Relaxed surfaces of Zn3N2 (Ia-3)

Miller indices refer to the conventional cell with roughly a = 9.7 Å. A slab's termination, or an adsorbate's site, needn't be the most stable one. Unless it was free, the lattice is the bulk crystal's, which may come from another functional.

A (111) slab (64 N and 96 Zn atoms), relaxed in r2SCAN+rVV10:
160
Lattice="13.698 0 0 6.849 11.8628 0 0 0 24.256" pbc="T T F"
Zn 5.154 2.998 7.226
Zn 8.525 2.964 7.226
Zn 6.869 5.901 7.226
Zn 16.979 5.844 7.396
Zn 10.27 6.1 7.396
Zn 13.846 11.782 7.396
Zn 13.81 5.975 7.475
Zn 11.968 8.778 7.475
Zn 15.316 8.972 7.475
Zn 15.507 3.274 7.626
Zn 8.78 8.659 7.626
Zn 16.807 11.793 7.626
N 12.024 6.827 7.68
N 15.472 6.999 7.68
N 13.599 9.899 7.68
Zn 13.388 1.86 7.85
N 6.849 3.954 7.752
Zn 19.091 10.665 7.85
Zn 8.614 11.201 7.85
N 5.314 1.113 7.877
N 8.459 1.115 7.891
N 3.585 3.98 7.891
N 10.077 4.046 7.877
N 5.156 6.704 7.877
N 8.503 6.768 7.891
N 13.715 3.943 7.966
N 10.255 9.877 7.966
N 17.124 9.906 7.966
N 11.802 0.794 8.094
N 1.635 1.245 8.094
N 7.11 9.824 8.094
Zn 11.898 4.516 8.596
Zn 17.536 8.046 8.596
Zn 11.66 11.164 8.596
Zn 3.539 1.532 8.705
Zn 10.602 2.299 8.705
Zn 6.406 8.032 8.705
Zn 6.72 2.018 8.984
Zn 8.59 4.81 8.984
Zn 5.237 5.034 8.984
Zn 15.248 6.818 9.672
Zn 11.979 7.111 9.672
Zn 13.867 9.796 9.672
Zn 14.061 3.839 10.025
Zn 9.992 9.629 10.025
Zn 17.041 10.258 10.025
Zn 8.793 0.752 10.106
Zn 3.103 3.872 10.106
Zn 8.65 7.239 10.106
Zn 12.126 0.714 10.181
Zn 1.404 1.004 10.181
Zn 7.016 10.145 10.181
N 12.092 5.007 10.561
N 13.698 7.909 10.585
N 17.014 7.968 10.561
N 11.988 10.751 10.561
N 3.453 1.973 10.719
N 10.263 2.004 10.719
N 6.831 7.887 10.719
N 13.53 2.047 10.762
N 15.425 5.102 10.79
N 10.404 7.816 10.79
N 18.859 10.694 10.762
N 15.265 10.807 10.79
N 8.705 10.985 10.762
N 7.073 1.899 10.886
N 4.957 4.787 10.886
N 8.516 5.176 10.886
Zn 5.309 2.775 11.163
Zn 8.64 3.21 11.163
Zn 6.598 5.878 11.163
Zn 11.862 3.197 11.43
Zn 18.696 8.675 11.43
Zn 10.535 11.854 11.43
Zn 10.47 5.674 11.464
Zn 17.247 6.23 11.464
Zn 13.377 11.821 11.464
Zn 13.502 6.066 11.587
Zn 15.392 8.66 11.587
Zn 12.201 9 11.587
Zn 13.895 1.843 12.669
Zn 8.346 10.771 12.669
Zn 18.853 11.112 12.669
Zn 10.149 1.678 12.792
Zn 3.228 2.235 12.792
Zn 15.534 4.712 12.825
Zn 7.17 7.95 12.792
Zn 10.012 7.917 12.825
Zn 15.549 11.097 12.825
Zn 7.1 2.031 13.093
Zn 5.058 4.699 13.093
Zn 8.389 5.134 13.093
N 5.182 2.732 13.37
N 8.741 3.121 13.37
N 6.625 6.009 13.37
N 6.867 0.022 13.537
N 3.294 0.092 13.466
N 11.971 2.806 13.466
N 3.435 5.905 13.537
N 10.245 5.936 13.537
N 13.866 5.862 13.494
N 11.842 8.787 13.494
N 5.282 8.964 13.466
N 15.386 9.077 13.494
N 0 0 13.671
N 15.304 2.902 13.695
N 8.559 9.021 13.695
N 17.231 11.803 13.695
Zn 12.294 6.905 14.075
Zn 15.27 7.195 14.075
Zn 13.531 9.627 14.075
Zn 5.048 0.669 14.15
Zn 10.595 4.037 14.15
Zn 13.335 4.07 14.231
Zn 4.905 7.157 14.15
Zn 17.204 9.513 14.231
Zn 10.555 10.143 14.231
Zn 1.719 0.797 14.584
Zn 12.148 1.09 14.584
Zn 6.68 9.975 14.584
Zn 8.461 2.874 15.272
Zn 5.108 3.098 15.272
Zn 6.978 5.89 15.272
Zn 16.794 5.61 15.551
Zn 10.159 6.377 15.551
Zn 14.141 11.739 15.551
Zn 15.498 3.393 15.66
Zn 8.887 8.608 15.66
Zn 16.709 11.725 15.66
N 12.063 6.664 16.162
N 15.594 7.115 16.162
N 13.438 9.947 16.162
N 13.682 3.966 16.289
N 10.292 9.894 16.289
N 17.121 9.866 16.289
N 5.195 1.14 16.365
N 8.542 1.205 16.379
N 3.621 3.863 16.379
N 10.113 3.929 16.365
Zn 14.008 6.049 16.406
N 5.239 6.794 16.365
N 8.384 6.795 16.379
Zn 11.933 8.57 16.406
Zn 15.154 9.107 16.406
N 6.849 3.954 16.504
N 11.924 0.909 16.576
N 1.674 1.081 16.576
Zn 11.889 4.635 16.63
Zn 17.438 7.979 16.63
N 6.948 9.872 16.576
Zn 11.767 11.112 16.63
Zn 13.586 1.933 16.781
Zn 18.929 10.799 16.781
Zn 8.579 10.993 16.781
Zn 3.428 1.809 16.86
Zn 10.418 2.065 16.86
Zn 6.701 7.989 16.86
Zn 6.829 2.008 17.03
Zn 5.173 4.945 17.03
Zn 8.545 4.91 17.03

A (110) slab (32 N and 48 Zn atoms), relaxed in r2SCAN+rVV10 with the first 36 atoms held:
80
Lattice="8.3883 0 0 -2.7961 7.9086 0 0 0 26.4453" pbc="T T F"
Zn 5.175 0.807 10.594
N -0.117 2.8 10.579
N 2.679 6.754 10.579
Zn 4.628 7.125 10.565
N 2.914 0.906 10.723
Zn 3.492 4.643 10.729
Zn 6.288 3.245 10.764
Zn 0.696 3.975 11.957
Zn 3.515 2.265 12.121
Zn 6.311 5.64 12.127
N -2.679 7.826 12.148
N 5.592 1.977 12.292
N 0 5.931 12.292
N 2.679 4.037 12.435
Zn 7.669 1.689 12.462
Zn 2.077 6.223 12.456
Zn -0.696 7.888 12.626
Zn 4.896 0.709 13.819
N -0.117 3.049 13.86
Zn 4.896 7.22 13.854
N 2.914 1.155 14.004
Zn 6.01 3.147 13.989
Zn 3.76 4.738 14.018
N 5.71 5.109 14.004
N 2.914 6.837 14.148
Zn 1.832 2.876 14.189
Zn -0.417 5.046 14.154
Zn -0.719 7.905 15.381
Zn 1.832 5.816 15.546
N 5.71 1.894 15.572
Zn -0.417 2.055 15.552
N 0 0 15.716
N 2.796 3.954 15.716
Zn 3.76 2.092 15.887
Zn 6.01 5.853 15.88
N -0.117 6.014 15.86
Zn -1.246 4.129 6.749
Zn 4.16 6.161 6.736
N 2.511 6.922 6.991
Zn 1.968 2.898 7.098
N 5.646 5.142 7.097
N 2.948 1.102 7.192
Zn 0.541 6.917 7.173
N 0.043 2.926 7.257
Zn 5.047 0.841 7.483
Zn 1.265 0.434 7.691
Zn 4.781 3.869 8.334
Zn 7.388 1.697 8.459
N 2.779 3.918 8.746
N 0.015 5.874 8.748
Zn 2.336 5.926 8.757
N 5.48 2.057 8.932
Zn -1.997 5.947 8.879
N 8.365 0.015 8.953
Zn 3.214 1.959 9.132
Zn 0.456 3.956 9.056
Zn 0.938 1.12 10.44
N 5.45 5.006 10.444
Zn 0.348 6.808 10.431
Zn 6.307 0.032 16.028
Zn 3.705 4.947 17.232
Zn 6.026 2.889 17.261
N 2.754 1.073 17.377
Zn 1.791 3.156 17.392
N 2.744 6.753 17.387
N -0.135 2.786 17.488
Zn -0.561 4.827 17.53
Zn 0.759 0.699 17.55
N 5.697 4.903 17.557
Zn 0.869 7.242 17.794
Zn 4.038 7.202 18.63
Zn 3.758 1.914 18.865
N 2.988 3.861 19.007
N 0.087 5.94 19.127
Zn 7.438 1.852 19.24
N 5.603 2.315 19.22
N 8.347 0.11 19.324
Zn 4.992 4.17 19.306
Zn 1.572 4.931 19.492
Zn -1.469 6.799 19.554

A (111) slab (96 N and 144 Zn atoms), relaxed in r2SCAN+rVV10 with the first 80 atoms held:
240
Lattice="13.698 0 0 6.849 11.8628 0 0 0 29.8481" pbc="T T F"
Zn 13.868 1.862 12.562
Zn 8.376 10.784 12.562
Zn 18.849 11.079 12.562
Zn 10.103 1.689 12.807
Zn 3.26 2.269 12.807
Zn 15.595 4.663 12.83
Zn 7.184 7.905 12.807
Zn 9.939 7.888 12.83
Zn 15.56 11.174 12.83
Zn 7.013 2.055 13.109
Zn 5.122 4.762 13.109
Zn 8.411 5.046 13.109
N 3.281 0.083 13.409
N 5.137 2.8 13.409
N 11.986 2.8 13.409
N 8.705 3.049 13.409
N 6.705 6.014 13.409
N 5.281 8.98 13.409
N 0 0 13.526
N 6.849 0 13.526
N 3.425 5.931 13.526
N 10.274 5.931 13.526
N 15.266 2.883 13.643
N 13.842 5.848 13.643
N 11.842 8.814 13.643
N 8.561 9.063 13.643
N 15.41 9.063 13.643
N 17.266 11.78 13.643
Zn 12.136 6.817 13.943
Zn 15.425 7.101 13.943
Zn 13.534 9.808 13.943
Zn 4.987 0.689 14.222
Zn 10.608 3.975 14.222
Zn 13.363 3.958 14.245
Zn 4.952 7.2 14.222
Zn 17.287 9.594 14.245
Zn 10.444 10.174 14.245
Zn 1.698 0.783 14.49
Zn 12.171 1.079 14.49
Zn 6.679 10.001 14.49
Zn 8.376 2.876 15.358
Zn 5.151 3.171 15.358
Zn 7.019 5.816 15.358
Zn 15.56 3.266 15.626
Zn 16.952 5.643 15.603
Zn 10.109 6.223 15.603
Zn 8.746 8.617 15.626
Zn 16.788 11.843 15.626
Zn 14.033 11.859 15.603
Zn 13.862 6.01 15.905
Zn 11.971 8.716 15.905
Zn 15.26 9 15.905
N 5.281 1.072 16.205
N 10.13 4.037 16.205
N 5.137 6.754 16.205
N 11.986 6.754 16.205
N 15.554 7.003 16.205
N 13.554 9.969 16.205
N 6.849 3.954 16.322
N 13.698 3.954 16.322
N 10.274 9.886 16.322
N 17.123 9.886 16.322
N 11.842 0.906 16.44
N 1.712 1.155 16.44
N 8.561 1.155 16.44
N 3.568 3.871 16.44
N 8.417 6.837 16.44
N 6.993 9.803 16.44
Zn 13.534 1.899 16.739
Zn 18.985 10.771 16.739
Zn 8.576 11.056 16.739
Zn 3.589 1.686 17.041
Zn 10.444 2.265 17.041
Zn 11.836 4.643 17.018
Zn 6.514 7.912 17.041
Zn 17.457 7.929 17.018
Zn 11.801 11.154 17.018
Zn 6.679 2.092 17.286
Zn 8.547 4.738 17.286
Zn 5.322 5.033 17.286
Zn 5.152 3.006 7.236
Zn 8.519 2.959 7.236
Zn 6.876 5.899 7.236
Zn 16.969 5.846 7.418
Zn 10.276 6.107 7.418
Zn 13.849 11.772 7.418
Zn 13.826 5.979 7.499
Zn 11.963 8.763 7.499
Zn 15.305 8.985 7.499
Zn 15.508 3.268 7.602
Zn 8.774 8.662 7.602
Zn 16.812 11.796 7.602
N 6.849 3.954 7.748
N 12.035 6.819 7.729
N 15.473 7.013 7.729
N 13.586 9.894 7.729
Zn 13.388 1.863 7.826
Zn 19.089 10.662 7.826
Zn 8.618 11.2 7.826
N 5.314 1.11 7.874
N 8.458 1.107 7.912
N 3.579 3.984 7.912
N 10.08 4.047 7.874
N 13.718 3.954 7.945
N 5.153 6.706 7.874
N 8.51 6.771 7.912
N 10.263 9.868 7.945
N 17.113 9.903 7.945
N 11.796 0.797 8.044
N 1.641 1.249 8.044
N 7.11 9.817 8.044
Zn 11.904 4.519 8.59
Zn 17.531 8.049 8.59
Zn 11.66 11.158 8.59
Zn 3.538 1.537 8.692
Zn 10.598 2.295 8.692
Zn 6.411 8.03 8.692
Zn 6.706 2.015 8.99
Zn 8.6 4.8 8.99
Zn 5.241 5.048 8.99
Zn 15.249 6.859 9.729
Zn 12.014 7.09 9.729
Zn 13.831 9.776 9.729
Zn 14.057 3.862 9.999
Zn 10.014 9.621 9.999
Zn 17.023 10.243 9.999
Zn 8.787 0.73 10.103
Zn 12.115 0.706 10.131
Zn 1.403 1.018 10.131
Zn 3.088 3.888 10.103
Zn 8.672 7.244 10.103
Zn 7.029 10.139 10.131
N 12.114 5.016 10.575
N 16.995 7.983 10.575
N 11.985 10.727 10.575
N 3.446 1.99 10.704
N 10.251 1.99 10.704
N 13.512 2.054 10.666
N 6.849 7.883 10.704
N 13.698 7.909 10.707
N 18.861 10.675 10.666
N 8.721 10.997 10.666
N 15.403 5.112 10.823
N 10.423 7.83 10.823
N 15.267 10.784 10.823
N 7.043 1.897 10.89
N 4.97 4.815 10.89
N 8.534 5.151 10.89
Zn 5.292 2.81 11.175
Zn 8.619 3.178 11.175
Zn 6.636 5.875 11.175
Zn 3.693 0.021 11.395
Zn 11.834 3.188 11.395
Zn 5.02 8.654 11.395
Zn 10.467 5.64 11.465
Zn 17.278 6.245 11.465
Zn 13.349 11.841 11.465
Zn 13.542 6.022 11.664
Zn 15.41 8.717 11.664
Zn 12.142 8.987 11.664
Zn 15.254 6.831 18.184
Zn 11.986 7.1 18.184
Zn 13.854 9.795 18.184
Zn 14.047 3.976 18.383
Zn 10.118 9.572 18.383
Zn 16.929 10.177 18.383
Zn 8.713 0.766 18.453
Zn 3.156 3.934 18.453
Zn 8.678 7.163 18.453
Zn 11.928 0.776 18.673
Zn 1.557 1.145 18.673
Zn 7.062 9.942 18.673
N 13.504 2.057 18.958
N 12.129 5.033 19.025
N 16.973 7.987 19.025
N 11.993 10.705 19.025
N 18.862 10.666 18.958
N 8.728 11.002 18.958
N 3.403 1.964 19.144
N 10.296 1.965 19.144
N 6.849 7.934 19.144
N 13.698 7.909 19.141
N 7.035 1.9 19.183
N 4.977 4.82 19.183
N 8.535 5.142 19.183
N 15.411 5.09 19.273
N 10.401 7.834 19.273
N 15.283 10.801 19.273
Zn 3.761 0.066 19.745
Zn 5.446 2.936 19.717
Zn 8.432 3.249 19.717
Zn 11.761 3.224 19.745
Zn 6.669 5.678 19.717
Zn 5.026 8.573 19.745
Zn 6.49 0.092 19.849
Zn 10.373 5.574 19.849
Zn 3.684 6.196 19.849
Zn 13.565 6.041 20.119
Zn 15.382 8.727 20.119
Zn 12.147 8.958 20.119
Zn 13.841 1.94 20.858
Zn 8.457 10.769 20.858
Zn 18.796 11.017 20.858
Zn 9.949 1.659 21.156
Zn 3.311 2.417 21.156
Zn 7.287 7.787 21.156
Zn 15.736 4.66 21.258
Zn 9.865 7.768 21.258
Zn 15.492 11.298 21.258
N 5.208 2.706 21.805
N 8.751 3.157 21.805
N 6.588 6 21.805
N 6.829 0 21.903
N 12.089 2.847 21.937
N 3.435 5.949 21.903
N 10.284 5.914 21.903
N 18.886 9.046 21.937
N 10.119 11.833 21.937
Zn 7.16 2.091 22.023
N 15.233 2.845 21.974
Zn 5.08 4.617 22.023
Zn 8.307 5.155 22.023
N 8.545 9.111 21.974
N 17.316 11.77 21.974
N 0 0 22.1
N 13.81 5.923 22.119
N 11.923 8.804 22.119
N 15.361 8.998 22.119
Zn 5.039 0.686 22.246
Zn 10.584 4.021 22.246
Zn 4.924 7.156 22.246
Zn 12.091 6.833 22.349
Zn 15.434 7.055 22.349
Zn 13.57 9.839 22.349
Zn 13.547 4.045 22.43
Zn 17.12 9.71 22.43
Zn 10.427 9.971 22.43
Zn 1.697 0.949 22.612
Zn 12.028 0.995 22.612
Zn 6.822 9.919 22.612
